Relaxed structures from a DFT study of the hcp Ru(0001) / about 10 Å of melt-quenched Ti2ON / hcp Ru(0001) junction

They can include metastable forms and reference structures, such as a clean host or a free molecule. Learned potentials proposed many of the starting structures, and made any amorphous part.

One of the parted halves (N12O14Ru60Ti26), relaxed in r2SCAN with the first 24 atoms held:
112
Lattice="9.3681 0 0 -4.6841 8.1131 0 0 0 43" pbc="T T F"
Ru 3.123 0 6.5
Ru 7.807 0 6.5
Ru 0.781 1.352 6.5
Ru 5.465 1.352 6.5
Ru -1.561 2.704 6.5
Ru 3.123 2.704 6.5
Ru 0.781 4.057 6.5
Ru 5.465 4.057 6.5
Ru -1.561 5.409 6.5
Ru 3.123 5.409 6.5
Ru -3.903 6.761 6.5
Ru 0.781 6.761 6.5
Ru 0 0 8.631
Ru 4.684 0 8.631
Ru 2.342 1.352 8.631
Ru 7.026 1.352 8.631
Ru 0 2.704 8.631
Ru 4.684 2.704 8.631
Ru -2.342 4.057 8.631
Ru 2.342 4.057 8.631
Ru 0 5.409 8.631
Ru 4.684 5.409 8.631
Ru -2.342 6.761 8.631
Ru 2.342 6.761 8.631
Ru -1.564 5.404 10.748
Ru 3.116 0.011 10.756
Ru 7.805 0.008 10.759
Ru 0.773 1.358 10.775
Ru 5.463 1.361 10.755
Ru 3.125 2.712 10.77
Ru 7.8 2.699 10.769
Ru 0.781 4.045 10.752
Ru 5.455 4.047 10.77
Ru 3.118 5.404 10.767
Ru 0.783 6.763 10.758
Ru 5.456 6.761 10.755
Ru -2.369 6.762 12.818
Ru 2.344 6.782 12.85
Ru 4.68 0.01 12.854
Ru 7.01 1.338 12.917
Ru 2.339 1.381 12.905
Ru -0.01 2.72 12.896
Ru 4.686 2.685 12.93
Ru -2.346 4.066 12.893
Ru 2.33 4.07 12.922
Ru 0.01 5.405 12.855
Ru 4.681 5.427 12.881
Ru 4.681 8.099 12.886
Ru -1.532 5.498 14.913
Ru -1.575 8.057 14.935
Ru 0.728 1.358 14.989
Ru 7.735 2.666 15.039
Ru 5.444 4.087 15.005
Ru 3.108 5.483 14.991
Ru 0.792 6.729 15.021
Ru 3.125 8.105 15.03
Ru 5.445 1.264 15.064
Ru 3.16 2.863 15.08
Ru 0.75 4.1 15.05
Ru -3.879 6.723 15.132
Ti 2.445 1.316 16.887
Ti -2.264 4.438 16.978
N 7.384 2.498 17.183
Ti -0.018 2.674 17.204
N 3.224 3.256 17.238
Ti -0.424 7.214 17.192
Ti -4.535 7.856 17.248
Ti 5.077 2.369 17.319
Ti 1.848 5.121 17.278
Ti 4.44 5.042 17.387
Ti 6.982 0.533 17.515
O -1.349 5.722 18.165
N 3.64 0.739 18.35
N 0.989 1.346 18.418
N 1.194 6.842 18.431
O 5.76 3.916 18.53
O 0.75 4.002 18.498
O 5.26 6.605 18.741
Ti 2.549 2.768 19.095
O 3.142 4.86 19.218
Ti 2.993 6.901 19.383
Ti -2.738 8.004 19.537
Ti -2.7 5.435 19.621
Ti 0.071 5.569 19.631
Ti 4.954 0.303 19.723
N 7.138 0.845 19.747
Ti -0.265 1.697 20.028
Ti 6.19 2.713 20.167
O -1.311 3.625 20.316
N 4.141 2.514 20.472
N -1.302 6.918 20.562
O 1.395 2.823 20.786
Ti 3.944 4.542 21.018
N 0.894 0.258 21.104
N 5.816 4.777 21.309
O 3.359 6.558 21.261
O 0.574 5.232 21.497
Ti 6.961 0.37 21.733
Ti -2.978 6.573 22.054
Ti 4.453 1.805 22.239
Ti -1.794 3.75 22.216
N 6.338 2.222 22.282
Ti 1.307 3.769 22.282
Ti -0.196 6.997 22.295
Ti 0.065 0.871 22.693
N 3.1 4.291 22.78
O 3.588 0.342 23.034
O -1.613 5.6 22.988
O -0.108 2.815 23.135
Ti 3.295 6.283 23.092
O 1.611 7.149 23.109
O 4.974 7.167 23.442

One of the parted halves (N5O3Ru60Ti8), relaxed in r2SCAN with the first 24 atoms held:
76
Lattice="9.3681 0 0 -4.6841 8.1131 0 0 0 43" pbc="T T F"
Ru 1.691 0.813 33.596
Ru 6.375 0.813 33.596
Ru -0.651 2.165 33.596
Ru 4.033 2.165 33.596
Ru 1.691 3.518 33.596
Ru 6.375 3.518 33.596
Ru -0.651 4.87 33.596
Ru 4.033 4.87 33.596
Ru -2.993 6.222 33.596
Ru 1.691 6.222 33.596
Ru -0.651 7.574 33.596
Ru 4.033 7.574 33.596
Ru 3.252 0.813 35.727
Ru 7.936 0.813 35.727
Ru 0.91 2.165 35.727
Ru 5.594 2.165 35.727
Ru -1.432 3.518 35.727
Ru 3.252 3.518 35.727
Ru 0.91 4.87 35.727
Ru 5.594 4.87 35.727
Ru -1.432 6.222 35.727
Ru 3.252 6.222 35.727
Ru -3.774 7.574 35.727
Ru 0.91 7.574 35.727
O -2.231 4.031 24.24
O 4.19 3.582 24.333
O -0.574 7.261 24.318
N 1.176 1.807 24.841
N 7.503 1.361 24.895
N 0.586 4.745 24.927
N 3.202 6.435 24.907
N -3.321 6.914 24.91
Ti 9.028 0.096 25.033
Ti 2.61 0.288 25.038
Ti -0.562 2.965 24.993
Ti 2.284 3.526 25.011
Ti 4.781 5.346 24.968
Ti -1.458 5.622 25.02
Ti 1.226 6.638 25.043
Ti 6.032 2.656 25.051
Ru 7.829 0.918 27.086
Ru 0.965 2.096 27.066
Ru 0.838 4.833 27.079
Ru 3.238 6.263 27.074
Ru -3.715 7.463 27.104
Ru 3.273 3.485 27.246
Ru 3.302 0.816 27.302
Ru -1.486 3.548 27.262
Ru 5.627 4.813 27.257
Ru -1.436 6.26 27.346
Ru 0.877 7.591 27.289
Ru 5.541 2.143 27.356
Ru 1.683 3.499 29.239
Ru 4.022 7.581 29.224
Ru 1.678 0.799 29.296
Ru -0.631 2.147 29.262
Ru -0.635 4.864 29.333
Ru 4.019 4.893 29.306
Ru 1.707 6.208 29.266
Ru 6.393 0.802 29.399
Ru 6.371 3.497 29.422
Ru -3.005 6.208 29.376
Ru -0.641 7.586 29.43
Ru 4.018 2.179 29.455
Ru -3.79 7.578 31.448
Ru 3.228 0.812 31.486
Ru 7.963 0.81 31.462
Ru 0.913 2.167 31.455
Ru 5.602 2.155 31.488
Ru -1.413 3.506 31.465
Ru 3.233 3.54 31.476
Ru 0.926 4.866 31.451
Ru 5.584 4.871 31.471
Ru -1.435 6.207 31.482
Ru 3.251 6.233 31.456
Ru 0.931 7.553 31.475

One of the parted halves (N3O3Ru60Ti7), relaxed in r2SCAN with the first 24 atoms held:
73
Lattice="9.3681 0 0 -4.6841 8.1131 0 0 0 43" pbc="T T F"
Ru 3.123 0 6.5
Ru 7.807 0 6.5
Ru 0.781 1.352 6.5
Ru 5.465 1.352 6.5
Ru -1.561 2.704 6.5
Ru 3.123 2.704 6.5
Ru 0.781 4.057 6.5
Ru 5.465 4.057 6.5
Ru -1.561 5.409 6.5
Ru 3.123 5.409 6.5
Ru -3.903 6.761 6.5
Ru 0.781 6.761 6.5
Ru 0 0 8.631
Ru 4.684 0 8.631
Ru 2.342 1.352 8.631
Ru 7.026 1.352 8.631
Ru 0 2.704 8.631
Ru 4.684 2.704 8.631
Ru -2.342 4.057 8.631
Ru 2.342 4.057 8.631
Ru 0 5.409 8.631
Ru 4.684 5.409 8.631
Ru -2.342 6.761 8.631
Ru 2.342 6.761 8.631
Ru 3.125 0.001 10.759
Ru 7.795 0.004 10.752
Ru 0.78 1.351 10.754
Ru 5.471 1.365 10.765
Ru 3.124 2.698 10.759
Ru 7.793 2.707 10.754
Ru 5.461 4.048 10.774
Ru 0.774 4.069 10.755
Ru -1.577 5.412 10.766
Ru 3.117 5.411 10.751
Ru -3.9 6.762 10.754
Ru 0.775 6.771 10.766
Ru 0.028 2.725 12.842
Ru 2.33 4.05 12.849
Ru -0.029 5.419 12.849
Ru 4.673 8.104 12.848
Ru 4.705 0.026 12.866
Ru 2.332 1.345 12.889
Ru 7.025 1.335 12.924
Ru 4.669 2.703 12.94
Ru 7.013 4.075 12.922
Ru 4.693 5.425 12.852
Ru -2.359 6.756 12.922
Ru 2.313 6.761 12.898
Ru -1.517 2.715 14.936
Ru 0.727 1.372 15.026
Ru 0.784 4.146 15.043
Ru 5.395 4.132 15.015
Ru -1.581 5.425 15.031
Ru 3.136 5.374 14.968
Ru -1.502 8.061 15.007
Ru 3.147 8.069 14.992
Ru 5.539 1.432 15.14
Ru 3.055 2.687 15.07
Ru 0.738 6.744 15.057
Ru 5.476 6.731 15.064
N -4.647 8.084 16.404
Ti 2.016 0.473 16.968
Ti 7.006 3.554 17.042
Ti 2.198 5.789 17.085
N 5.866 1.922 17.22
Ti 3.886 2.838 17.239
Ti 0.806 3.127 17.166
Ti 5.061 0.147 17.288
Ti 7.791 0.979 17.298
N -0.9 2.685 17.962
O 2.385 4.021 17.951
O 2.05 7.505 18.016
O 3.485 0.959 18.081

One of the parted halves (N14O14Ru60Ti27), relaxed in r2SCAN with the first 24 atoms held:
115
Lattice="9.3681 0 0 -4.6841 8.1131 0 0 0 43" pbc="T T F"
Ru 2.578 0.983 33.398
Ru 7.262 0.983 33.398
Ru 0.236 2.335 33.398
Ru 4.92 2.335 33.398
Ru -2.106 3.687 33.398
Ru 2.578 3.687 33.398
Ru 0.236 5.039 33.398
Ru 4.92 5.039 33.398
Ru -2.106 6.391 33.398
Ru 2.578 6.391 33.398
Ru -4.448 7.744 33.398
Ru 0.236 7.744 33.398
Ru -0.545 0.983 35.529
Ru 4.139 0.983 35.529
Ru 1.797 2.335 35.529
Ru 6.481 2.335 35.529
Ru -0.545 3.687 35.529
Ru 4.139 3.687 35.529
Ru -2.887 5.039 35.529
Ru 1.797 5.039 35.529
Ru -0.545 6.391 35.529
Ru 4.139 6.391 35.529
Ru -2.887 7.744 35.529
Ru 1.797 7.744 35.529
Ti 4.755 5.474 17.75
O -1.073 3.911 18.383
N 4.846 3.841 18.517
O 3.355 6.411 18.463
N -3.163 6.222 18.722
N 0.016 0.925 18.947
O 0.161 7.128 19.114
Ti 6.713 4.261 19.259
Ti 0.151 4.365 19.725
Ti 4.759 7.309 19.738
Ti 5.268 0.94 19.774
Ti 2.004 6.825 19.821
Ti -1.681 7.183 19.816
N 3.254 1.196 19.985
Ti 1.345 1.731 20.094
O 2.149 3.7 20.11
Ti 7.976 1.428 20.237
Ti 4.127 3.14 20.229
N 6.285 2.73 20.526
O -1.508 5.164 20.59
O -0.199 2.927 20.948
N 6.488 0.192 21.145
O 0.892 5.601 21.057
O 3.468 6.205 21.081
N 0.129 0.404 21.403
O -1.359 7.353 21.764
Ti 2.501 4.74 21.936
Ti 3.171 1.098 22.114
Ti -1.921 3.704 22.094
O 4.267 3.922 22.064
Ti 5.895 1.618 22.427
Ti -0.424 5.713 22.52
Ti -3.383 7.117 22.457
Ti 3.241 7.822 22.453
Ti 0.546 1.945 22.677
O -2.636 5.39 22.923
O 2.026 3.205 23.113
O 1.622 5.837 23.344
N -0.465 3.779 23.444
N 1.858 0.541 23.62
N 4.305 1.306 23.665
N 4.414 6.644 23.679
N 6.398 3.116 23.839
N 6.92 0.49 23.968
Ti 4.836 4.666 24.015
O -0.651 6.207 24.429
Ti 8.144 2.067 24.581
Ti 0.987 4.369 24.652
Ti 2.919 2.512 24.78
Ti -1.926 4.684 24.816
Ti -1.278 7.926 24.814
Ti 2.692 6.711 24.926
Ti -4.122 8.009 25.004
Ti 5.625 1.62 25.069
N 3.11 4.499 25.153
Ru 4.164 3.7 26.796
Ru 1.688 2.292 26.876
Ru -0.578 1.017 27.012
Ru 4.119 0.95 27.048
Ru -0.544 3.7 26.967
Ru 1.873 5.048 26.965
Ru 6.415 5.083 26.969
Ru 6.602 2.379 27.101
Ru -0.531 6.393 27.058
Ru 4.16 6.422 27.066
Ru -2.793 7.738 27.052
Ru 1.733 7.787 27.074
Ru 2.554 1.021 29.149
Ru 4.915 2.367 29.149
Ru 2.591 3.659 29.102
Ru 0.263 5.031 29.108
Ru -2.094 6.37 29.139
Ru 2.576 6.398 29.146
Ru 7.259 0.975 29.173
Ru 0.236 2.348 29.161
Ru -2.108 3.73 29.173
Ru 4.914 5.012 29.171
Ru -4.453 7.748 29.157
Ru 0.227 7.728 29.165
Ru -0.541 0.986 31.263
Ru 4.136 0.987 31.266
Ru 1.797 2.339 31.272
Ru 6.478 2.342 31.269
Ru -0.54 3.693 31.266
Ru 4.13 3.688 31.268
Ru -2.892 5.048 31.274
Ru 1.803 5.032 31.256
Ru -0.538 6.38 31.277
Ru 4.141 6.391 31.264
Ru -2.88 7.745 31.258
Ru 1.799 7.742 31.281

One of the parted halves (N14O14Ru60Ti27, net moment 1.5 μB), relaxed in r2SCAN with the first 24 atoms held:
115
Lattice="9.3681 0 0 -4.6841 8.1131 0 0 0 43" pbc="T T F"
Ru 2.578 0.983 33.398
Ru 7.262 0.983 33.398
Ru 0.236 2.335 33.398
Ru 4.92 2.335 33.398
Ru -2.106 3.687 33.398
Ru 2.578 3.687 33.398
Ru 0.236 5.039 33.398
Ru 4.92 5.039 33.398
Ru -2.106 6.391 33.398
Ru 2.578 6.391 33.398
Ru -4.448 7.744 33.398
Ru 0.236 7.744 33.398
Ru -0.545 0.983 35.529
Ru 4.139 0.983 35.529
Ru 1.797 2.335 35.529
Ru 6.481 2.335 35.529
Ru -0.545 3.687 35.529
Ru 4.139 3.687 35.529
Ru -2.887 5.039 35.529
Ru 1.797 5.039 35.529
Ru -0.545 6.391 35.529
Ru 4.139 6.391 35.529
Ru -2.887 7.744 35.529
Ru 1.797 7.744 35.529
Ti 4.691 5.464 17.76
O -1.12 3.845 18.413
N 4.834 3.806 18.545
O 3.299 6.46 18.467
N -3.191 6.22 18.745
N 0.009 0.939 18.941
O 0.139 7.131 19.113
Ti 6.68 4.272 19.262
Ti 5.263 0.973 19.736
Ti 0.137 4.395 19.691
Ti 4.743 7.32 19.733
Ti 1.976 6.841 19.824
Ti -1.705 7.184 19.816
N 3.254 1.193 19.992
Ti 1.346 1.707 20.106
Ti 7.985 1.475 20.23
Ti 4.119 3.142 20.234
O 2.152 3.67 20.153
N 6.274 2.756 20.556
O -1.513 5.179 20.587
O -0.192 2.93 20.957
N 6.492 0.227 21.111
O 0.89 5.609 21.057
O 3.442 6.219 21.079
N 0.118 0.42 21.399
O -1.357 7.355 21.766
Ti 2.49 4.744 21.937
Ti 3.168 1.092 22.122
Ti -1.916 3.715 22.095
O 4.253 3.949 22.073
Ti 5.89 1.637 22.419
Ti 3.237 7.836 22.443
Ti -0.425 5.724 22.518
Ti -3.391 7.122 22.453
Ti 0.542 1.954 22.681
O -2.641 5.398 22.923
O 2.024 3.212 23.122
O 1.613 5.835 23.346
N -0.468 3.784 23.45
N 1.851 0.542 23.616
N 4.301 1.313 23.665
N 4.402 6.655 23.671
N 6.396 3.124 23.843
N 6.911 0.492 23.958
Ti 4.836 4.678 24.021
O -0.658 6.216 24.431
Ti 8.136 2.069 24.579
Ti 0.982 4.371 24.656
Ti 2.927 2.53 24.785
Ti -1.927 4.691 24.816
Ti -1.285 7.935 24.815
Ti 2.687 6.721 24.917
Ti -4.126 8.014 25.001
Ti 5.622 1.624 25.065
N 3.105 4.514 25.166
Ru 4.166 3.7 26.801
Ru 1.69 2.289 26.877
Ru 4.12 0.95 27.049
Ru -0.577 1.017 27.013
Ru -0.543 3.7 26.967
Ru 1.875 5.049 26.965
Ru 6.418 5.082 26.973
Ru 6.602 2.378 27.101
Ru -0.529 6.391 27.056
Ru 4.162 6.421 27.064
Ru -2.794 7.737 27.051
Ru 1.736 7.787 27.073
Ru 2.555 1.02 29.148
Ru 4.916 2.367 29.149
Ru 2.591 3.659 29.103
Ru 0.263 5.031 29.108
Ru -2.093 6.371 29.139
Ru 2.576 6.398 29.146
Ru 7.259 0.976 29.173
Ru 0.237 2.349 29.16
Ru -2.107 3.729 29.173
Ru 4.914 5.013 29.172
Ru -4.453 7.747 29.156
Ru 0.228 7.728 29.164
Ru -0.54 0.985 31.263
Ru 4.136 0.987 31.266
Ru 1.797 2.339 31.273
Ru 6.478 2.342 31.269
Ru -0.54 3.693 31.266
Ru 4.13 3.688 31.268
Ru -2.891 5.048 31.274
Ru 1.803 5.032 31.256
Ru -0.538 6.38 31.277
Ru 4.141 6.392 31.264
Ru -2.88 7.745 31.258
Ru 1.799 7.742 31.281
